Relaxed crystal structures

BaLa2PtO5 (P4/mbm), relaxed in r2SCAN+rVV10:
{"group": "P4/mbm", "cell": {"a": 6.878, "c": 5.921}, "sites": [["Ba", "2a", 0, 0, 0], ["La", "4h", 0.1745, 0.6745, 0.5], ["Pt", "2d", 0, 0.5, 0], ["O", "2b", 0, 0, 0.5], ["O", "8k", 0.3578, 0.8578, 0.2459]]}

BaPt2O6 (P-31m), relaxed in r2SCAN+rVV10:
{"group": "P-31m", "cell": {"a": 5.258, "c": 5.684}, "sites": [["Ba", "1a", 0, 0, 0], ["Pt", "2d", "1/3", "2/3", 0.5], ["O", "6k", 0.378, 0, 0.3088]]}

La5Pt2O12 (C2/m), relaxed in r2SCAN+rVV10:
{"group": "C2/m", "cell": {"a": 12.976, "b": 6.141, "c": 7.637, "beta": 107.06}, "sites": [["La", "2a", 0, 0, 0], ["La", "4i", 0.3049, 0, 0.1425], ["La", "4i", 0.3046, 0, 0.6629], ["Pt", "4h", 0, 0.2468, 0.5], ["O", "4i", 0.0001, 0, 0.3319], ["O", "4i", 0.4993, 0, 0.6698], ["O", "8j", 0.1529, 0.2473, 0.0762], ["O", "8j", 0.1606, 0.2597, 0.5804]]}

Ba2La2O5 (Pnma), relaxed in r2SCAN+rVV10:
{"group": "Pnma", "cell": {"a": 6.559, "b": 17.102, "c": 6.548}, "sites": [["Ba", "8d", 0.0451, 0.1118, 0.4877], ["La", "4a", 0, 0, 0], ["La", "4c", 0.0627, 0.25, 0.9577], ["O", "4c", 0.4126, 0.25, 0.8626], ["O", "8d", 0.0517, 0.6397, 0.8956], ["O", "8d", 0.2088, 0.5277, 0.2916]]}

Ba3Pt2O7 (Cc), relaxed in r2SCAN+rVV10:
{"group": "Cc", "cell": {"a": 10.112, "b": 17.381, "c": 8.694, "beta": 90.53}, "sites": [["Ba", "4a", 0, 0.0035, 0], ["Ba", "4a", 0.0062, 0.3297, 1.0051], ["Ba", "4a", 0.1407, 0.4879, 0.7312], ["Ba", "4a", 0.1539, 0.1518, 0.2365], ["Ba", "4a", 0.1643, 0.1676, 0.7487], ["Ba", "4a", 0.4944, 0.1687, 0.9965], ["Pt", "4a", 0.271, 0.3329, 0.2478], ["Pt", "4a", 0.3362, 0.0119, 0.8564], ["Pt", "4a", 0.3337, 0.3326, 0.586], ["Pt", "4a", 0.3382, 0.3361, 0.9084], ["O", "4a", 0.0013, 0.1682, 0.9736], ["O", "4a", 0.0071, 0.4846, 0.4739], ["O", "4a", 0.0101, 0.1577, 0.5168], ["O", "4a", 0.1554, 0.0061, 0.7542], ["O", "4a", 0.1756, 0.3298, 0.7485], ["O", "4a", 0.2614, 0.089, 0.9865], ["O", "4a", 0.2626, 0.4048, 0.4265], ["O", "4a", 0.2636, 0.4072, 0.0674], ["O", "4a", 0.2661, 0.2579, 0.428], ["O", "4a", 0.2736, 0.2614, 0.0667], ["O", "4a", 0.3876, 0.0893, 0.2981], ["O", "4a", 0.3964, 0.4115, 0.7447], ["O", "4a", 0.4012, 0.093, 0.7294], ["O", "4a", 0.4089, 0.2616, 0.7498]]}

Ba4Pt3O9 (P1), relaxed in r2SCAN+rVV10:
{"group": "P1", "cell": {"a": 8.596, "b": 10.002, "c": 10.054, "alpha": 119.47, "beta": 90.04, "gamma": 90.05}, "sites": [["Ba", "1a", 0, 0, 0], ["Ba", "1a", 0.0003, 0.3586, 0.7062], ["Ba", "1a", 0.0062, 0.7064, 0.3464], ["Ba", "1a", 0.2504, 0.6861, 0.6762], ["Ba", "1a", 0.2525, 0.0128, 0.3419], ["Ba", "1a", 0.2568, 0.3427, 0.0142], ["Ba", "1a", 0.5016, 0.0086, 0.0296], ["Ba", "1a", 0.5044, 0.6766, 0.3386], ["Ba", "1a", 0.506, 0.3829, 0.6815], ["Ba", "1a", 0.7526, 0.0384, 0.368], ["Ba", "1a", 0.7527, 0.689, 0.6653], ["Ba", "1a", 0.7559, 0.3228, 0.0184], ["Pt", "1a", 0.0915, 0.6792, 0.0041], ["Pt", "1a", 0.1726, 0.0165, 0.6715], ["Pt", "1a", 0.3332, 0.3386, 0.3373], ["Pt", "1a", 0.4139, 0.6802, 0.005], ["Pt", "1a", 0.5109, 0.0927, 0.7514], ["Pt", "1a", 0.6566, 0.3409, 0.3408], ["Pt", "1a", 0.7524, 0.682, 0.0851], ["Pt", "1a", 0.8492, 0.018, 0.6737], ["Pt", "1a", 0.9949, 0.418, 0.4146], ["O", "1a", 0.0097, 0.8667, 0.6687], ["O", "1a", 0.01, 0.0332, 0.5301], ["O", "1a", 0.0124, 0.1708, 0.8393], ["O", "1a", 0.1766, 0.4811, 0.3274], ["O", "1a", 0.1805, 0.3459, 0.492], ["O", "1a", 0.2193, 0.1644, 0.1713], ["O", "1a", 0.2514, 0.8283, 0.0075], ["O", "1a", 0.2533, 0.5297, 0.8588], ["O", "1a", 0.2544, 0.6746, 0.1585], ["O", "1a", 0.2861, 0.8506, 0.4985], ["O", "1a", 0.3273, 0.008, 0.8154], ["O", "1a", 0.3274, 0.1715, 0.6799], ["O", "1a", 0.4947, 0.1976, 0.3564], ["O", "1a", 0.4952, 0.5051, 0.4892], ["O", "1a", 0.4967, 0.3369, 0.1882], ["O", "1a", 0.5286, 0.6911, 0.8368], ["O", "1a", 0.5647, 0.8293, 0.1634], ["O", "1a", 0.5702, 0.5306, 0.0083], ["O", "1a", 0.6955, 0.0094, 0.8201], ["O", "1a", 0.6975, 0.1796, 0.6887], ["O", "1a", 0.7302, 0.8531, 0.5005], ["O", "1a", 0.7754, 0.1628, 0.1777], ["O", "1a", 0.8071, 0.3575, 0.503], ["O", "1a", 0.8113, 0.4885, 0.3346], ["O", "1a", 0.9359, 0.5323, 0.0133], ["O", "1a", 0.9394, 0.8327, 0.1566], ["O", "1a", 0.9759, 0.6789, 0.8316]]}

Ba3PtO4 (I4/mmm), relaxed in r2SCAN+rVV10:
{"group": "I4/mmm", "cell": {"a": 6.38, "c": 7.037}, "sites": [["Ba", "2a", 0, 0, 0], ["Ba", "4d", 0, 0.5, 0.25], ["Pt", "2b", 0, 0, 0.5], ["O", "8h", 0.2741, 0.2741, 0]]}

Ba3PtO4 (P4/mbm), relaxed in r2SCAN+rVV10:
{"group": "P4/mbm", "cell": {"a": 6.989, "c": 6.117}, "sites": [["Ba", "2a", 0, 0, 0], ["Ba", "4h", 0.1595, 0.6595, 0.5], ["Pt", "2d", 0, 0.5, 0], ["O", "8k", 0.3501, 0.8501, 0.231]]}

Ba4PtO6 (R-3c), relaxed in r2SCAN+rVV10:
{"group": "R-3c", "cell": {"a": 10.18, "c": 12.656}, "sites": [["Ba", "6a", 0, 0, 0.25], ["Ba", "18e", 0.3674, 0, 0.25], ["Pt", "6b", 0, 0, 0], ["O", "36f", 0.0213, 0.1775, 0.4055]]}
